Computed properties of K2Cu2TiSe4 (C222)

This crystal was built from K2Ag2TiSe4 (C222; itself a constructed crystal) by replacing Ag by Cu.

HSE06: hybrid DFT (VASP), gave the structure
r2SCAN: meta-GGA DFT (VASP), relaxed for itself
SevenNet-l3i5+D3(BJ): machine-learned potential, relaxed for itself

Computing times, on virtual CPUs of a shared Intel Xeon server
Method | k-points | One run
HSE06 (VASP) | 2×2×2 | 9.5 min on 2 CPUs
r2SCAN (VASP) | 5×5×4 | 3.3 min on 8 CPUs
B3PW91 (VASP) | 3×3×3 | 5.1 min on 12 CPUs
SevenNet-l3i5+D3(BJ) | n/a | under 1 s on 1 CPU
One run is the wall time to compute the 9-atom cell from scratch, at fixed geometry with those k-points, plus any analysis of its bands, orbitals and charges, which differs between methods. Semilocal runs correct the energies, forces and stresses of HSE06 (VASP) for a coarse k-mesh, and a single run's time leaves them out.

Optical values are for the mean permittivity over polarisations, from direct transitions, broadened by 0.1 eV or more, and lack excitons, local fields and phonons. They have a k-mesh of their own (8×8×6), which can leave them a few per cent off. For HSE06 they come from its own bands, often on a coarser mesh. The onset of absorption is not the band gap. In tests on known crystals, it was typically 23% too low in PBEsol and 8% too low in r2SCAN, but 9% too high with the hybrid HSE06. In tests on transparent crystals, the index at 589 nm was typically 11% too high in PBEsol and 6% too high in r2SCAN, and 3 or 4% off with the hybrid HSE06. The HSE06 k-mesh is coarse, which can put its gap about 0.1 eV off.

The crystal is orthorhombic (C222). Its primitive cell in extended XYZ format, in Å:
9
Lattice="2.8988 -6.7091 0 2.8988 6.7091 0 0 0 5.7901" pbc="T T T"
K 1.449 3.355 1.472
K 1.449 -3.355 4.318
Ti 2.899 0 0
Se 4.281 -1.377 4.411
Se 1.517 1.377 4.411
Se 4.281 1.377 1.38
Se 1.517 -1.377 1.38
Cu 0 0 0
Cu 2.899 0 2.895

At 0 K, SevenNet-l3i5+D3(BJ) finds no imaginary vibration in a supercell of 72 atoms.

Property | HSE06 | r2SCAN | SevenNet-l3i5+D3(BJ)
Band gap (eV) | 2.27 | 1.59 | n/a
Formation energy (eV/atom) | −1.117 | −1.123 | −0.957
Volume per atom (Å³) | 25.02 | 24.52 | 23.19
Onset of strong absorption (10 per μm), in eV | 3.04 | 2.22 | n/a
Reflectance at 589 nm (%) | 18.8 | 28.1 | n/a
Refractive index at 589 nm | 2.53 | 3.22 | n/a

In HSE06 the gap is indirect; the valence edge is mainly Se p and Cu d; the conduction edge is mainly Ti d.